Relaxed structures: Pnma BaBr2(001) on P42/mnm SnO2(101)

2 cells of BaBr2(001) on 3 of SnO2(101), with [010] along [010]; the film is strained by +4.3% and −3.8% in the plane and +0.2% along its normal. The learned potential PET-MAD placed the film on the substrate, for up to three pairs of terminations. DFT then relaxed up to 6 Å on each side of the interface, with the rest of the substrate held and the rest of the film rigid, and the same atoms of each slab alone.

The interface (16 Ba, 32 Br, 84 O and 42 Sn atoms), relaxed in r2SCAN+rVV10:
174
Lattice="4.7519 0 0 0 17.195 0 0 0 51.2" pbc="T T F"
O 0.876 0.989 6.705
O 1.494 3.852 6.704
O 0.876 6.72 6.705
O 1.494 9.583 6.704
O 0.876 12.452 6.705
O 1.494 15.315 6.704
Sn 2.195 2.227 7.578
Sn 0.182 5.092 7.578
Sn 2.195 7.959 7.578
Sn 0.182 10.824 7.578
Sn 2.195 13.69 7.578
Sn 0.182 16.555 7.578
O 3.286 0.513 8.276
O 3.84 3.379 8.278
O 3.286 6.245 8.276
O 3.84 9.11 8.278
O 3.286 11.977 8.276
O 3.84 14.842 8.278
O 1.455 2.027 9.459
O 0.92 4.892 9.46
O 1.455 7.759 9.459
O 0.92 10.623 9.46
O 1.455 13.49 9.459
O 0.92 16.355 9.46
Sn 2.407 0.357 10.185
Sn 4.72 3.222 10.185
Sn 2.407 6.088 10.185
Sn 4.72 8.953 10.185
Sn 2.407 11.82 10.185
Sn 4.72 14.685 10.185
O 3.825 1.568 11.006
O 3.3 4.433 11.004
O 3.825 7.3 11.006
O 3.3 10.165 11.004
O 3.825 13.031 11.006
O 3.3 15.896 11.004
O 1.452 0.232 12.033
O 0.923 3.098 12.033
O 1.452 5.964 12.033
O 0.923 8.829 12.033
O 1.452 11.695 12.033
O 0.923 14.561 12.033
Sn 0 1.436 12.845
Sn 2.376 4.302 12.845
Sn 0 7.168 12.845
Sn 2.376 10.034 12.845
Sn 0 12.899 12.845
Sn 2.376 15.765 12.845
O 3.3 2.64 13.657
O 3.828 5.506 13.657
O 3.3 8.372 13.657
O 3.828 11.238 13.657
O 3.3 14.104 13.657
O 3.828 16.97 13.657
O 0.923 1.306 14.69
O 1.452 4.172 14.69
O 0.923 7.037 14.69
O 1.452 9.903 14.69
O 0.923 12.769 14.69
O 1.452 15.635 14.69
Sn 2.376 2.51 15.502
Sn 0 5.376 15.502
Sn 2.376 8.242 15.502
Sn 0 11.107 15.502
Sn 2.376 13.973 15.502
Sn 0 16.839 15.502
O 3.3 0.848 16.314
O 3.828 3.714 16.314
O 3.3 6.58 16.314
O 3.828 9.446 16.314
O 3.3 12.312 16.314
O 3.828 15.178 16.314
O 1.452 2.38 17.347
O 0.923 5.246 17.347
O 1.452 8.111 17.347
O 0.923 10.977 17.347
O 1.452 13.843 17.347
O 0.923 16.709 17.347
Sn 2.376 0.718 18.159
Sn 0 3.584 18.159
Sn 2.376 6.45 18.159
Sn 0 9.316 18.159
Sn 2.376 12.181 18.159
Sn 0 15.047 18.159
O 3.828 1.922 18.971
O 3.3 4.788 18.971
O 3.828 7.654 18.971
O 3.3 10.52 18.971
O 3.828 13.386 18.971
O 3.3 16.251 18.971
O 1.468 0.584 20.008
O 0.928 3.442 20
O 1.435 6.338 19.996
O 0.908 9.181 20.008
O 1.448 12.04 20
O 0.942 14.936 19.996
Sn 0.029 1.766 20.807
Sn 2.325 4.686 20.793
Sn 4.748 7.537 20.842
Sn 2.348 10.363 20.807
Sn 0.051 13.284 20.793
Sn 2.381 16.134 20.842
O 3.323 3.023 21.503
O 3.806 11.621 21.503
O 3.832 0.148 21.643
O 3.824 5.836 21.551
O 3.296 8.746 21.643
O 3.305 14.434 21.551
O 0.943 1.645 22.693
O 1.449 4.509 22.719
O 0.913 7.35 22.706
O 1.434 10.242 22.693
O 0.926 13.107 22.719
O 1.463 15.947 22.705
Sn 2.531 2.796 23.309
Sn 4.598 11.393 23.308
Sn 4.569 5.664 23.431
Sn 2.56 14.262 23.431
Sn 2.447 8.536 23.546
Sn 4.682 17.133 23.546
O 3.365 1.315 24.308
O 3.832 4.007 24.31
O 3.298 6.908 24.262
O 3.767 9.912 24.308
O 3.297 12.605 24.31
O 3.831 15.505 24.263
Br 1.08 0.143 26.017
Br 1.301 8.742 26.018
Ba 3.659 2.454 26.693
Ba 3.48 11.05 26.695
Br 3.734 5.75 27.163
Br 3.411 14.346 27.165
Br 1.274 3.267 28.597
Br 1.115 11.864 28.597
Ba 1.341 6.542 29.093
Ba 1.051 15.14 29.093
Br 3.532 0.426 29.528
Br 3.611 9.023 29.529
Br 3.571 4.646 31.184
Br 3.571 13.244 31.184
Ba 1.198 2.24 31.642
Ba 1.198 10.837 31.642
Br 1.196 7.489 32.153
Br 1.196 16.087 32.153
Br 3.574 1.25 33.556
Br 3.574 9.848 33.556
Ba 3.572 6.498 34.064
Ba 3.572 15.096 34.064
Br 1.197 4.092 34.523
Br 1.197 12.689 34.523
Br 1.2 8.387 36.16
Br 1.2 16.984 36.16
Ba 3.573 2.194 36.62
Ba 3.573 10.792 36.62
Br 3.575 5.544 37.124
Br 3.575 14.142 37.124
Br 1.197 3.186 38.527
Br 1.197 11.783 38.527
Ba 1.199 6.534 39.038
Ba 1.199 15.131 39.038
Br 3.573 0.343 39.494
Br 3.573 8.94 39.494
Br 3.569 4.671 41.111
Br 3.569 13.269 41.111
Ba 1.188 2.272 41.733
Ba 1.188 10.87 41.733
Br 1.189 7.608 42.029
Br 1.189 16.206 42.029
Br 3.567 1.273 43.751
Ba 3.564 6.524 43.773
Br 3.567 9.871 43.751
Ba 3.564 15.122 43.773
Br 1.191 4.536 44.481
Br 1.191 13.133 44.481

The strained slab of Pnma BaBr2(001) alone (16 Ba and 32 Br atoms), relaxed in r2SCAN+rVV10:
48
Lattice="4.7519 0 0 0 17.195 0 0 0 32" pbc="T T F"
Br 1.208 0.24 6.85
Br 1.207 8.838 6.854
Ba 3.58 2.221 7.572
Br 3.581 5.575 7.597
Ba 3.582 10.821 7.578
Br 3.59 14.172 7.592
Br 1.204 3.311 9.318
Br 1.207 11.909 9.322
Ba 1.209 6.572 9.618
Ba 1.22 15.17 9.616
Br 3.58 0.372 10.233
Br 3.58 8.97 10.233
Br 3.575 4.645 11.853
Br 3.575 13.243 11.853
Ba 1.202 2.238 12.312
Ba 1.202 10.836 12.312
Br 1.2 7.488 12.823
Br 1.2 16.085 12.823
Br 3.578 1.249 14.226
Br 3.578 9.846 14.226
Ba 3.576 6.497 14.733
Ba 3.576 15.095 14.733
Br 1.201 4.091 15.192
Br 1.201 12.688 15.192
Br 1.204 8.386 16.829
Br 1.204 16.983 16.829
Ba 3.577 2.193 17.289
Ba 3.577 10.791 17.289
Br 3.579 5.543 17.793
Br 3.579 14.14 17.793
Br 1.201 3.185 19.197
Br 1.201 11.782 19.197
Ba 1.203 6.533 19.707
Ba 1.203 15.13 19.707
Br 3.577 0.342 20.163
Br 3.577 8.939 20.163
Br 3.573 4.67 21.78
Br 3.573 13.267 21.78
Ba 1.192 2.271 22.402
Ba 1.192 10.869 22.402
Br 1.193 7.607 22.698
Br 1.193 16.204 22.698
Br 3.571 1.272 24.42
Ba 3.568 6.523 24.442
Br 3.571 9.869 24.42
Ba 3.568 15.121 24.442
Br 1.195 4.534 25.15
Br 1.195 13.132 25.15
